Relaxed crystal structures

NdRh6Sb4 (P-6m2), relaxed in r2SCAN:
{"group": "P-6m2", "cell": {"a": 7.572, "c": 4.05}, "sites": [["Nd", "1a", 0, 0, 0], ["Rh", "3j", 0.5349, 0.4651, 0], ["Rh", "3k", 0.2007, 0.7993, 0.5], ["Sb", "1c", "1/3", "2/3", 0], ["Sb", "3k", 0.8084, 0.1916, 0.5]]}

RhZnSb (F-43m), relaxed in r2SCAN:
{"group": "F-43m", "cell": {"a": 6.076}, "sites": [["Zn", "4b", 0.5, 0.5, 0.5], ["Rh", "4c", 0.25, 0.25, 0.25], ["Sb", "4a", 0, 0, 0]]}

RhSnSb (F-43m), relaxed in r2SCAN:
{"group": "F-43m", "cell": {"a": 6.392}, "sites": [["Sn", "4b", 0.5, 0.5, 0.5], ["Rh", "4c", 0.25, 0.25, 0.25], ["Sb", "4a", 0, 0, 0]]}

RhAlSb (F-43m), relaxed in PBEsol:
{"group": "F-43m", "cell": {"a": 6.077}, "sites": [["Al", "4b", 0.5, 0.5, 0.5], ["Rh", "4c", 0.25, 0.25, 0.25], ["Sb", "4a", 0, 0, 0]]}

Ti2Rh3GeSb3 (P3m1), relaxed in PBEsol:
{"group": "P3m1", "cell": {"a": 4.3, "c": 10.603}, "sites": [["Ge", "1a", 0, 0, 0], ["Rh", "1b", "1/3", "2/3", 0.0855], ["Sb", "1c", "2/3", "1/3", 0.1738], ["Ti", "1b", "1/3", "2/3", 0.3385], ["Rh", "1c", "2/3", "1/3", 0.4199], ["Sb", "1a", 0, 0, 0.5025], ["Ti", "1c", "2/3", "1/3", 0.669], ["Rh", "1a", 0, 0, 0.7494], ["Sb", "1b", "1/3", "2/3", 0.8287]]}

MnRhSb (P4/nmm), relaxed in r2SCAN:
{"group": "P4/nmm", "origin": 2, "cell": {"a": 4.225, "c": 6.176}, "sites": [["Rh", "2a", 0.75, 0.25, 0], ["Mn", "2c", 0.25, 0.25, 0.278], ["Sb", "2c", 0.25, 0.25, 0.7268]]}

Mn2Rh2Sb (P4/nmm), relaxed in r2SCAN:
{"group": "P4/nmm", "origin": 2, "cell": {"a": 4.273, "c": 9.206}, "sites": [["Mn", "2c", 0.25, 0.25, 0.0021], ["Rh", "4f", 0.75, 0.25, 0.1713], ["Mn", "2c", 0.25, 0.25, 0.3459], ["Sb", "2c", 0.25, 0.25, 0.6531]]}

MnRh2ZnSb (P4/nmm), relaxed in PBEsol:
{"group": "P4/nmm", "origin": 2, "cell": {"a": 4.122, "c": 9.19}, "sites": [["Zn", "2c", 0.25, 0.25, 0.0043], ["Rh", "4f", 0.75, 0.25, 0.1734], ["Mn", "2c", 0.25, 0.25, 0.3498], ["Sb", "2c", 0.25, 0.25, 0.6423]]}

Mn2Rh2Sb (P4/nmm), relaxed in PBEsol:
{"group": "P4/nmm", "origin": 2, "cell": {"a": 3.961, "c": 9.703}, "sites": [["Mn", "2c", 0.25, 0.25, -0.0001], ["Rh", "4f", 0.75, 0.25, 0.173], ["Mn", "2c", 0.25, 0.25, 0.357], ["Sb", "2c", 0.25, 0.25, 0.6347]]}

Mn2Rh2Sb (P-3m1), relaxed in r2SCAN:
{"group": "P-3m1", "cell": {"a": 4.356, "c": 5.283}, "sites": [["Sb", "1a", 0, 0, 0], ["Rh", "2d", "1/3", "2/3", 0.1412], ["Mn", "2d", "1/3", "2/3", 0.63]]}

Mn2Rh2Sb (P-4m2), relaxed in r2SCAN:
{"group": "P-4m2", "cell": {"a": 4.317, "c": 16.44}, "sites": [["Rh", "1a", 0, 0, 0], ["Rh", "1b", 0.5, 0.5, 0], ["Sb", "2g", 0, 0.5, 0.1018], ["Mn", "2g", 0, 0.5, 0.8987], ["Mn", "2e", 0, 0, 0.2054], ["Rh", "2f", 0.5, 0.5, 0.2086], ["Mn", "2g", 0, 0.5, 0.31], ["Sb", "2g", 0, 0.5, 0.6909], ["Rh", "2e", 0, 0, 0.4051], ["Rh", "2f", 0.5, 0.5, 0.4058], ["Mn", "2g", 0, 0.5, 0.4986]]}

MnRh2ZnSb (P4/nmm), relaxed in r2SCAN:
{"group": "P4/nmm", "origin": 2, "cell": {"a": 4.229, "c": 9.181}, "sites": [["Zn", "2c", 0.25, 0.25, 0.0058], ["Rh", "4f", 0.75, 0.25, 0.1696], ["Mn", "2c", 0.25, 0.25, 0.3459], ["Sb", "2c", 0.25, 0.25, 0.6539]]}

MnRh2Zn (Fm-3m), relaxed in r2SCAN:
{"group": "Fm-3m", "cell": {"a": 6.003}, "sites": [["Mn", "4a", 0, 0, 0], ["Zn", "4b", 0.5, 0.5, 0.5], ["Rh", "8c", 0.25, 0.25, 0.25]]}

MnRh2ZnSb (P3m1), relaxed in r2SCAN:
{"group": "P3m1", "cell": {"a": 4.255, "c": 10.607}, "sites": [["Zn", "1a", 0, 0, 0], ["Mn", "1a", 0, 0, 0.4927], ["Mn", "1b", "1/3", "2/3", 0.1536], ["Zn", "1c", "2/3", "1/3", 0.8287], ["Rh", "1a", 0, 0, 0.7467], ["Rh", "1b", "1/3", "2/3", 0.4035], ["Rh", "1b", "1/3", "2/3", 0.908], ["Rh", "1c", "2/3", "1/3", 0.0679], ["Sb", "1b", "1/3", "2/3", 0.6509], ["Sb", "1c", "2/3", "1/3", 0.3138]]}

MnRh2ZnSb (I4/mmm), relaxed in r2SCAN:
{"group": "I4/mmm", "cell": {"a": 4.224, "c": 18.364}, "sites": [["Zn", "2a", 0, 0, 0], ["Zn", "2b", 0, 0, 0.5], ["Rh", "8g", 0, 0.5, 0.0844], ["Mn", "4e", 0, 0, 0.1723], ["Sb", "4e", 0, 0, 0.3262]]}
